Relaxed crystal structures

HfPdGa (Pnma), relaxed in r2SCAN:
{"group": "Pnma", "cell": {"a": 6.475, "b": 4.265, "c": 7.43}, "sites": [["Hf", "4c", 0.0046, 0.25, 0.712], ["Pd", "4c", 0.2959, 0.25, 0.4178], ["Ga", "4c", 0.2083, 0.25, 0.0893]]}

HfPdZn (P-62m), relaxed in r2SCAN:
{"group": "P-62m", "cell": {"a": 7.193, "c": 3.384}, "sites": [["Hf", "3g", 0.605, 0, 0.5], ["Pd", "2c", "1/3", "2/3", 0], ["Pd", "1b", 0, 0, 0.5], ["Zn", "3f", 0.2717, 0, 0]]}

TaPdAl (P-62c), relaxed in r2SCAN:
{"group": "P-62c", "cell": {"a": 7.045, "c": 6.686}, "sites": [["Ta", "6h", 0.6209, 0.0413, 0.25], ["Pd", "4f", "1/3", "2/3", 0.051], ["Pd", "2b", 0, 0, 0.25], ["Al", "6g", 0.2686, 0, 0]]}

HfPdAs (Pnma), relaxed in r2SCAN:
{"group": "Pnma", "cell": {"a": 6.589, "b": 3.93, "c": 7.802}, "sites": [["Hf", "4c", 0.0359, 0.25, 0.6805], ["Pd", "4c", 0.1521, 0.25, 0.0596], ["As", "4c", 0.2551, 0.25, 0.3715]]}

HfPdGa (P-62c), relaxed in r2SCAN:
{"group": "P-62c", "cell": {"a": 7.152, "c": 6.922}, "sites": [["Hf", "6h", 0.6126, 0.0216, 0.25], ["Pd", "4f", "1/3", "2/3", 0.0318], ["Pd", "2b", 0, 0, 0.25], ["Ga", "6g", 0.2686, 0, 0]]}

LuPdAl (Pnma), relaxed in r2SCAN:
{"group": "Pnma", "cell": {"a": 6.731, "b": 4.369, "c": 7.688}, "sites": [["Lu", "4c", 0.0302, 0.25, 0.6811], ["Pd", "4c", 0.2682, 0.25, 0.3808], ["Al", "4c", 0.1448, 0.25, 0.0614]]}
